Relaxed surfaces of AsS (P21/c)

Miller indices refer to the conventional cell with roughly a = 6.6 Å, b = 13.6 Å, c = 9.8 Å, beta = 113.8°. A slab's termination, or an adsorbate's site, needn't be the most stable one. Unless it was free, the lattice is the bulk crystal's, which may come from another functional.

A (10-2) slab (48 As and 48 S atoms), relaxed in r2SCAN+rVV10:
96
Lattice="12.8977 0 0 0 13.5751 0 0 0 29.8733" pbc="T T F"
As 2.638 8.779 6.93
As 9.087 11.583 6.93
S 0.662 9.694 7.403
S 7.111 10.669 7.403
As 8.573 0.466 7.65
As 2.124 6.322 7.65
S 6.453 0.179 8.3
S 0.004 6.609 8.3
S 3.662 9.461 8.789
S 10.111 10.902 8.789
As 0.112 8.626 9.291
As 6.561 11.737 9.291
S 9.454 0.419 9.694
S 3.005 6.368 9.694
As 4.039 1.827 10.331
As 10.488 4.961 10.331
As 2.451 8.441 10.372
As 8.9 11.922 10.372
S 10.003 7.028 11.044
S 3.555 13.334 11.044
As 6.455 2.015 11.255
As 0.006 4.773 11.255
As 7.118 8.982 11.48
As 0.67 11.381 11.48
S 2.947 2.896 11.96
S 9.396 3.891 11.96
As 0.197 0.289 12.085
As 6.646 6.499 12.085
S 5.19 9.903 12.138
S 11.639 10.46 12.138
S 6.603 0.018 12.277
S 0.154 6.769 12.277
S 11.025 0.04 12.919
S 4.576 6.748 12.919
As 10.969 7.049 13.07
As 4.52 13.314 13.07
S 5.999 3.123 13.153
S 12.448 3.665 13.153
S 8.249 9.611 13.309
S 1.8 10.752 13.309
As 4.06 2.188 13.772
As 10.509 4.599 13.772
As 4.741 8.717 13.991
As 11.189 11.645 13.991
S 1.188 0.338 14.101
S 7.637 6.449 14.101
As 7.147 8.491 14.909
As 0.698 11.872 14.909
As 8.823 1.703 14.964
As 2.374 5.085 14.964
S 1.885 7.126 15.773
S 8.333 13.237 15.773
As 11.23 1.93 15.883
As 4.781 4.858 15.883
As 11.91 8.976 16.101
As 5.461 11.387 16.101
S 7.721 2.824 16.565
S 1.272 3.964 16.565
S 9.971 9.91 16.721
S 3.522 10.452 16.721
As 5.001 0.261 16.803
As 11.45 6.526 16.803
S 4.945 6.827 16.954
S 11.394 13.536 16.954
S 9.368 6.806 17.596
S 2.919 13.557 17.596
S 10.78 3.115 17.735
S 4.331 3.672 17.735
As 2.875 7.076 17.789
As 9.324 13.286 17.789
S 0.125 9.684 17.913
S 6.574 10.679 17.913
As 8.852 2.195 18.394
As 2.403 4.593 18.394
As 9.515 8.802 18.618
As 3.066 11.56 18.618
S 5.967 0.241 18.829
S 12.415 6.547 18.829
As 0.621 1.653 19.501
As 7.07 5.134 19.501
As 11.931 8.615 19.542
As 5.482 11.748 19.542
S 6.516 7.207 20.179
S 0.067 13.156 20.179
As 2.96 1.838 20.583
As 9.409 4.949 20.583
S 12.308 2.674 21.085
S 5.859 4.114 21.085
S 9.517 6.966 21.574
S 3.068 13.396 21.574
As 7.397 7.254 22.223
As 0.948 13.109 22.223
S 2.41 2.906 22.471
S 8.859 3.881 22.471
As 0.434 1.992 22.943
As 6.883 4.796 22.943

A (011) slab (32 As and 32 S atoms), relaxed in r2SCAN+rVV10 with the first 32 atoms held:
64
Lattice="6.6002 0 0 2.7027 16.2509 0 0 0 30.6889" pbc="T T F"
S 1.547 7.344 11.912
As 1.3 1.654 12.178
As 1.672 5.114 12.227
S 6.198 14.941 12.26
As 6.069 7.783 12.63
As 3.351 10.154 12.748
S 7.901 11.043 12.897
As 4.121 15.427 12.947
S 4.926 4.389 13.578
S 4.377 11.862 13.772
As 5.182 0.824 14.403
S 1.402 5.208 14.453
As 5.952 6.096 14.602
As 3.233 8.468 14.72
S 3.105 1.31 15.09
As 7.631 11.137 15.123
As 8.002 14.596 15.172
S 7.756 8.907 15.438
As 3.442 11.773 15.81
S 5.952 14.382 16.046
S 6.196 1.765 16.178
S 4.247 9.726 16.286
As 3.912 4.393 16.942
As 2.98 0.138 17.013
S 9.029 14.861 17.145
S 2.977 6.301 17.667
As 6.323 4.772 17.799
As 5.391 0.518 17.87
S 7.758 11.436 18.526
S 3.107 3.146 18.634
S 6.054 6.779 18.766
As 1.963 9.388 19.002
As 5.249 12.023 6.975
S 3.159 12.493 7.575
As 5.345 9.541 7.789
S 3.282 9.367 8.609
S 6.218 13.003 8.742
As 2.987 11.389 9.525
As 3.919 15.731 9.477
S 6.338 9.882 9.756
S 0.297 1.391 10.198
As 6.334 16.105 10.346
As 5.374 11.787 10.434
S 5.06 6.55 11.058
S 3.125 14.48 11.163
S 3.358 1.855 11.313
As 5.841 4.515 11.536
S 4.23 12.275 19.372
As 4.01 6.57 19.632
S 6.204 3.627 19.733
As 4.375 10.045 19.691
As 2.152 12.686 20.105
As 6.034 15.127 20.214
As 4.127 4.075 20.399
S 4.008 16.046 20.457
S 7.64 9.293 21.045
S 4.399 0.529 21.287
S 4.114 10.155 21.913
As 2.048 10.997 22.078
As 5.939 13.362 22.105
As 3.787 16.028 22.682
S 3.891 13.807 22.903
As 3.533 0.34 23.338
S 6.996 14.526 23.706

A (001) slab (32 As and 32 S atoms), relaxed in r2SCAN+rVV10:
64
Lattice="6.6002 0 0 0 13.5751 0 0 0 35.5322" pbc="T T F"
As 2.615 11.393 6.846
S 0.534 10.81 7.387
As 2.553 0.293 7.67
S 0.463 0.343 8.44
S 3.577 10.458 8.627
As 0.258 11.871 9.339
S 3.522 0.005 9.666
As 2.643 11.61 10.305
As 0.664 8.93 11.396
As 1.219 1.969 11.711
S 5.193 9.554 11.943
As 0.587 6.444 12.181
S 0.446 13.542 12.374
As 3.638 1.805 12.624
S 5.091 6.404 12.937
S 1.634 9.846 13.19
S 0.285 3.089 13.413
S 3.533 13.324 13.526
As 4.899 8.44 13.867
S 1.555 6.705 14.186
As 1.456 13.301 14.368
S 3.361 2.892 14.565
As 0.683 8.669 14.846
As 1.324 2.19 15.179
As 5.309 11.378 15.843
As 5.875 4.913 16.238
S 3.252 10.726 16.437
As 5.197 0.295 16.575
S 5.057 6.884 16.952
As 1.678 5.074 17.18
S 3.114 0.324 17.399
S 6.316 10.508 17.643
S 4.936 3.72 17.889
S 1.538 7.112 18.133
As 2.973 11.861 18.352
S 6.195 0.096 18.58
As 6.054 7.082 18.957
S 1.399 3.939 19.096
As 5.376 11.7 19.295
As 5.943 4.591 19.69
As 3.327 8.977 20.354
As 3.968 1.882 20.686
S 1.291 9.68 20.968
As 3.196 6.514 21.165
S 3.097 13.493 21.346
As 6.353 1.653 21.665
S 1.118 6.537 22.007
S 4.367 9.877 22.119
S 3.017 3.058 22.342
S 6.161 13.192 22.596
As 1.013 8.592 22.908
S 4.205 6.755 23.158
As 4.064 13.232 23.351
S 6.059 2.767 23.589
As 3.433 8.756 23.821
As 3.987 2.142 24.137
As 2.008 4.823 25.228
S 1.13 6.792 25.866
As 4.394 5.084 26.193
S 1.074 3.67 26.905
S 4.188 7.131 27.092
As 2.099 7.08 27.862
S 4.117 4.022 28.145
As 2.037 4.605 28.686

A (10-4) slab (80 As and 80 S atoms), relaxed in r2SCAN+rVV10:
160
Lattice="13.5751 0 0 0 24.2117 0 0 0 26.8988" pbc="T T F"
As 9.001 4.969 6.905
As 11.361 17.075 6.905
As 1.638 8.1 6.994
As 5.149 20.206 6.994
As 1.746 5.499 7.089
As 5.042 17.605 7.089
As 6.498 5.07 7.648
As 0.289 17.176 7.648
S 13.204 8.387 7.914
S 7.158 20.493 7.914
S 13.352 5.108 8.051
S 7.011 17.214 8.051
S 9.686 3.308 8.22
S 9.792 6.623 8.176
S 10.676 15.414 8.22
S 10.57 18.729 8.176
S 2.82 8.561 8.827
S 3.967 20.667 8.827
S 2.97 5.29 8.942
S 3.817 17.396 8.942
S 6.52 3.427 9.148
S 6.651 6.745 9.126
S 0.268 15.533 9.148
S 0.137 18.851 9.126
As 1.596 1.921 9.378
As 11.299 11.037 9.355
As 5.054 11.431 9.441
As 5.192 14.027 9.378
As 9.063 23.143 9.355
As 1.733 23.537 9.441
As 13.208 6.807 9.51
As 7.155 18.913 9.51
As 8.538 3.725 10.098
As 8.642 6.313 10.071
As 0.226 11.187 10.059
As 11.824 15.831 10.098
As 11.721 18.419 10.071
As 6.561 23.292 10.059
As 2.128 6.935 10.21
As 4.66 19.041 10.21
S 13.18 2.171 10.362
S 7.183 14.277 10.362
S 6.988 10.987 10.462
S 13.375 23.093 10.462
S 10.672 9.305 10.623
S 9.69 21.411 10.623
S 9.899 0.481 10.726
S 10.464 12.587 10.726
S 2.819 2.385 11.192
S 3.968 14.491 11.192
S 3.772 11.209 11.261
S 3.016 23.314 11.261
S 0.273 9.505 11.545
S 6.514 21.611 11.545
S 6.738 0.678 11.628
S 0.05 12.783 11.628
As 11.353 4.761 11.806
As 9.009 16.867 11.806
As 13.25 0.569 11.931
As 4.921 5.328 11.927
As 5.065 7.915 11.894
As 7.112 12.675 11.931
As 1.866 17.434 11.927
As 1.722 20.02 11.894
As 0.274 4.907 12.511
As 11.822 9.683 12.511
As 6.513 17.013 12.511
As 8.541 21.789 12.511
As 8.702 0.155 12.591
As 2.189 0.729 12.56
As 11.661 12.26 12.591
As 4.599 12.834 12.56
S 7.09 8.172 12.849
S 13.273 20.277 12.849
S 6.891 4.865 12.907
S 13.472 16.971 12.907
S 10.694 3.09 13.141
S 10.504 6.382 13.097
S 9.669 15.195 13.141
S 9.859 18.488 13.097
S 3.716 5.071 13.802
S 3.906 8.364 13.758
S 3.071 17.177 13.802
S 2.881 20.469 13.758
S 0.103 6.588 13.992
S 6.685 18.694 13.992
S 0.302 3.282 14.05
S 6.485 15.387 14.05
As 8.976 10.725 14.338
As 1.914 11.299 14.308
As 11.386 22.83 14.338
As 4.874 23.404 14.308
As 5.034 1.77 14.388
As 7.062 6.546 14.388
As 1.753 13.876 14.388
As 13.301 18.652 14.388
As 11.853 3.539 15.005
As 11.709 6.125 14.972
As 6.463 10.884 14.967
As 8.51 15.644 15.005
As 8.654 18.231 14.972
As 0.325 22.99 14.967
As 4.566 6.692 15.092
As 2.222 18.798 15.092
S 13.526 10.776 15.27
S 6.837 22.881 15.27
S 7.061 1.948 15.354
S 13.302 14.054 15.354
S 10.559 0.245 15.638
S 9.803 12.35 15.638
S 9.607 9.068 15.707
S 10.756 21.174 15.707
S 3.112 10.972 16.172
S 3.676 23.078 16.172
S 3.885 2.148 16.276
S 2.903 14.254 16.276
S 0.2 0.466 16.437
S 6.587 12.572 16.437
S 6.392 9.282 16.537
S 0.395 21.388 16.537
As 8.915 4.518 16.689
As 11.448 16.624 16.689
As 7.014 0.267 16.84
As 1.854 5.14 16.828
As 1.751 7.728 16.8
As 13.349 12.372 16.84
As 4.933 17.246 16.828
As 5.037 19.834 16.8
As 6.42 4.646 17.389
As 0.367 16.752 17.389
As 11.842 0.022 17.458
As 4.512 0.416 17.544
As 8.383 9.532 17.521
As 8.521 12.128 17.458
As 2.276 12.522 17.544
As 11.98 21.638 17.521
S 13.439 4.708 17.773
S 13.308 8.026 17.751
S 6.924 16.814 17.773
S 7.055 20.132 17.751
S 9.758 6.163 17.957
S 10.605 18.269 17.957
S 9.608 2.892 18.072
S 10.755 14.998 18.072
S 3.005 4.83 18.722
S 2.899 8.145 18.679
S 3.783 16.936 18.722
S 3.889 20.251 18.679
S 6.564 6.345 18.847
S 0.223 18.451 18.847
S 6.417 3.066 18.985
S 0.371 15.172 18.985
As 13.286 6.383 19.251
As 7.077 18.489 19.251
As 8.534 5.954 19.81
As 11.829 18.06 19.81
As 8.426 3.353 19.905
As 11.937 15.459 19.905
As 2.214 6.484 19.994
As 4.574 18.59 19.994
